Relaxed crystal structures

BaNiInO4 (P2/m), relaxed in r2SCAN+U:
{"group": "P2/m", "cell": {"a": 5.825, "b": 3.73, "c": 5.884, "beta": 91.54}, "sites": [["Ba", "1a", 0, 0, 0], ["Ni", "1f", 0, 0.5, 0.5], ["In", "1h", 0.5, 0.5, 0.5], ["O", "2n", 0.2196, 0.5, 0.7187], ["O", "2n", 0.221, 0.5, 0.2792]]}

BaNiInO4 (Pmmn), relaxed in r2SCAN+U:
{"group": "Pmmn", "origin": 2, "cell": {"a": 12.456, "b": 6.032, "c": 5.558}, "sites": [["Ba", "2a", 0.25, 0.25, 0.5748], ["Ba", "2b", 0.25, 0.75, 0.1389], ["Ni", "4c", 0, 0, 0], ["In", "4f", -0.0112, 0.25, 0.4907], ["O", "8g", 0.101, 0.0071, 0.3448], ["O", "4f", 0.0743, 0.25, 0.8561], ["O", "4f", -0.0796, 0.25, 0.1346]]}

BaNiInO4 (P21/c), relaxed in r2SCAN+U:
{"group": "P2_1/c", "cell": {"a": 8.464, "b": 5.667, "c": 7.7, "beta": 104.37}, "sites": [["In", "4e", 0.4497, 0.7389, 0.1027], ["Ba", "4e", 0.1625, 0.2511, 0.0477], ["Ni", "4e", 0.8302, 0.2582, 0.2061], ["O", "4e", 0.1882, 0.7792, 0.0486], ["O", "4e", 0.9914, 1.0034, 0.2565], ["O", "4e", 0.3924, 0.5364, 0.3279], ["O", "4e", 0.6518, 0.498, 0.1318]]}

BaNiInO4 (Cc), relaxed in r2SCAN+U:
{"group": "Cc", "cell": {"a": 5.656, "b": 9.759, "c": 20.13, "beta": 90.99}, "sites": [["Ba", "4a", 0, 0.0049, 0], ["Ba", "4a", 0.0066, 0.3395, 0.1069], ["Ba", "4a", 0.0099, 0.3326, 0.8985], ["Ni", "4a", 0.0037, 0.3308, 0.4374], ["Ni", "4a", 0.0111, 0.3259, 0.6938], ["Ni", "4a", 0.4988, 0.1741, 0.0614], ["In", "4a", 0.0077, 0.0066, 0.1771], ["In", "4a", 0.0117, 0.0044, 0.3184], ["In", "4a", 0.014, 0.3395, 0.2954], ["O", "4a", 0.0412, 0.1741, 0.6191], ["O", "4a", 0.0467, 0.1826, 0.3774], ["O", "4a", 0.2198, 0.4197, 0.6186], ["O", "4a", 0.2216, 0.2621, 0.5012], ["O", "4a", 0.2339, 0.4356, 0.3751], ["O", "4a", 0.2622, 0.1039, 0.878], ["O", "4a", 0.2637, 0.1123, 0.1206], ["O", "4a", 0.2756, 0.2581, 0.0057], ["O", "4a", 0.3173, 0.0064, 0.2481], ["O", "4a", 0.3531, 0.3499, 0.2446], ["O", "4a", 0.3566, 0.3379, 0.7459], ["O", "4a", 0.4806, 0.028, 0.0014]]}

BaNiInO4 (P31c), relaxed in r2SCAN+U:
{"group": "P31c", "cell": {"a": 5.629, "c": 20.137}, "sites": [["Ba", "2b", "1/3", "2/3", 0.138], ["Ba", "2a", 0, 0, 0.2434], ["Ba", "2b", "1/3", "2/3", 0.3439], ["In", "2b", "2/3", "1/3", 0.0476], ["Ni", "2b", "2/3", "1/3", 0.1858], ["Ni", "2b", "2/3", "1/3", 0.3103], ["In", "2b", "2/3", "1/3", 0.4502], ["Ni", "2a", 0, 0, 0.0745], ["In", "2a", 0, 0, 0.4328], ["O", "6c", 0.3022, -0.0103, 0.0027], ["O", "6c", 0.3538, 0.2042, 0.1274], ["O", "6c", 0.9638, 0.4685, 0.2441], ["O", "6c", 0.3505, 0.2087, 0.3713]]}

BaNiInO4 (R-3), relaxed in r2SCAN+U:
{"group": "R-3", "cell": {"a": 5.642, "c": 60.328}, "sites": [["Ni", "3a", 0, 0, 0], ["Ni", "3b", 0, 0, 0.5], ["Ni", "6c", "1/3", "2/3", 0.1265], ["Ni", "6c", "2/3", "1/3", 0.0898], ["In", "6c", 0, 0, 0.0475], ["In", "6c", "2/3", "1/3", 0.043], ["In", "6c", "1/3", "2/3", 0.0806], ["Ba", "6c", "1/3", "2/3", 0.0148], ["Ba", "6c", 0, 0, 0.1108], ["Ba", "6c", "2/3", "1/3", 0.1473], ["O", "18f", 0.8838, 0.6802, 0.0225], ["O", "18f", 0.9687, 0.3199, 0.0665], ["O", "18f", 0.021, 0.5383, 0.1077], ["O", "18f", 0.6254, 0.803, 0.1468]]}

BaNiInO4 (P21), relaxed in r2SCAN+U:
{"group": "P2_1", "cell": {"a": 5.564, "b": 9.203, "c": 5.606, "beta": 122.19}, "sites": [["Ba", "2a", 0.0032, 0.25, 0.0023], ["In", "2a", 0.3112, 0.0342, 0.6326], ["Ni", "2a", 0.3648, 0.4393, 0.6804], ["O", "2a", 0.3819, 0.2497, 0.5996], ["O", "2a", 0.6457, -0.0477, -0.004], ["O", "2a", 0.9384, 0.028, 0.625], ["O", "2a", 0.2859, -0.0038, 0.2588]]}

BaNiInO4 (P-1), relaxed in r2SCAN+U:
{"group": "P-1", "cell": {"a": 6.771, "b": 10.099, "c": 11.911, "alpha": 87.03, "beta": 80.69, "gamma": 70.72}, "sites": [["Ba", "2i", 0.0264, 0.2514, 0.3302], ["Ba", "2i", 0.2367, 0.7265, 0.1435], ["Ba", "2i", 0.2824, 0.2446, 0.833], ["Ba", "2i", 0.4674, 0.7664, 0.638], ["Ni", "2i", 0.0594, 0.082, 0.5835], ["Ni", "2i", 0.1449, 0.4233, 0.0773], ["Ni", "2i", 0.2995, 0.5678, 0.8848], ["Ni", "2i", 0.3599, 0.94, 0.3901], ["In", "2i", 0.0663, 0.0766, 0.1018], ["In", "2i", 0.1441, 0.4139, 0.5984], ["In", "2i", 0.3643, 0.5796, 0.3919], ["In", "2i", 0.444, 0.9118, 0.8933], ["O", "2i", 0.0354, 0.7262, 0.3609], ["O", "2i", 0.0742, 0.6056, 0.0119], ["O", "2i", 0.0818, 0.5185, 0.7984], ["O", "2i", 0.1099, 0.0632, 0.9173], ["O", "2i", 0.116, 0.9702, 0.2942], ["O", "2i", 0.1709, 0.4332, 0.4161], ["O", "2i", 0.1743, 0.8981, 0.5149], ["O", "2i", 0.2362, 0.2286, 0.1225], ["O", "2i", 0.246, 0.7728, 0.854], ["O", "2i", 0.2706, 0.1099, 0.4723], ["O", "2i", 0.316, 0.5625, 0.5737], ["O", "2i", 0.3834, 0.3976, 0.9665], ["O", "2i", 0.3862, 0.9299, 0.0741], ["O", "2i", 0.4565, 0.4859, 0.2245], ["O", "2i", 0.4599, 0.9975, 0.7224], ["O", "2i", 0.4719, 0.2679, 0.6258]]}

BaNiInO4 (P3), relaxed in r2SCAN+U:
{"group": "P3", "cell": {"a": 5.613, "c": 9.972}, "sites": [["Ba", "1b", "1/3", "2/3", 0.28], ["Ba", "1a", 0, 0, 0.4985], ["Ba", "1c", "2/3", "1/3", 0.7137], ["In", "1c", "2/3", "1/3", 0.1038], ["In", "1b", "1/3", "2/3", 0.9016], ["In", "1a", 0, 0, 0.8669], ["Ni", "1a", 0, 0, 0.1543], ["Ni", "1c", "2/3", "1/3", 0.3894], ["Ni", "1b", "1/3", "2/3", 0.614], ["O", "3d", 0.3027, -0.0082, 0.0086], ["O", "3d", 0.3458, 0.1957, 0.2599], ["O", "3d", 1.0014, 0.4902, 0.5006], ["O", "3d", 0.1972, 0.3524, 0.7429]]}

BaNiInO4 (P-1), relaxed in r2SCAN+U:
{"group": "P-1", "cell": {"a": 5.769, "b": 5.627, "c": 20.379, "alpha": 84.21, "beta": 94.27, "gamma": 119.94}, "sites": [["Ni", "1a", 0, 0, 0], ["Ni", "1h", 0.5, 0.5, 0.5], ["Ni", "2i", 0.5192, 0.5481, 0.3809], ["Ni", "2i", 0.8561, 0.2609, 0.2738], ["In", "2i", 1.0232, 0.9723, 0.1387], ["In", "2i", 0.6748, 0.2979, 0.1292], ["In", "2i", 0.56, 0.6028, 0.2462], ["Ba", "2i", 0.3396, 0.6523, 0.044], ["Ba", "2i", 0.1934, 0.9018, 0.3303], ["Ba", "2i", 0.8386, 0.186, 0.4445], ["O", "2i", 0.3295, 0.0989, 0.0648], ["O", "2i", 0.8886, 0.1918, 0.0663], ["O", "2i", 0.8087, 0.6657, 0.0683], ["O", "2i", 0.3601, 0.2657, 0.1902], ["O", "2i", 0.735, 1.0078, 0.1983], ["O", "2i", 0.9189, 0.5975, 0.2088], ["O", "2i", 0.2301, 0.4345, 0.3148], ["O", "2i", 0.6777, 0.3987, 0.331], ["O", "2i", 0.7005, 0.8871, 0.3284], ["O", "2i", 0.7932, 0.6616, 0.4454], ["O", "2i", 0.3678, 0.6743, 0.4378], ["O", "2i", 0.3569, 0.2295, 0.4393]]}

BaNiInO4 (Pnma), relaxed in r2SCAN+U:
{"group": "Pnma", "cell": {"a": 15.061, "b": 4.366, "c": 6.066}, "sites": [["Ba", "4c", 0.2059, 0.25, 0.1172], ["Ni", "4c", 0.4467, 0.25, 0.6213], ["In", "4c", 0.4386, 0.25, 0.1294], ["O", "4c", 0.0327, 0.25, 0.647], ["O", "4c", 0.0341, 0.25, 0.1045], ["O", "4c", 0.3514, 0.25, 0.4037], ["O", "4c", 0.3544, 0.25, 0.8457]]}
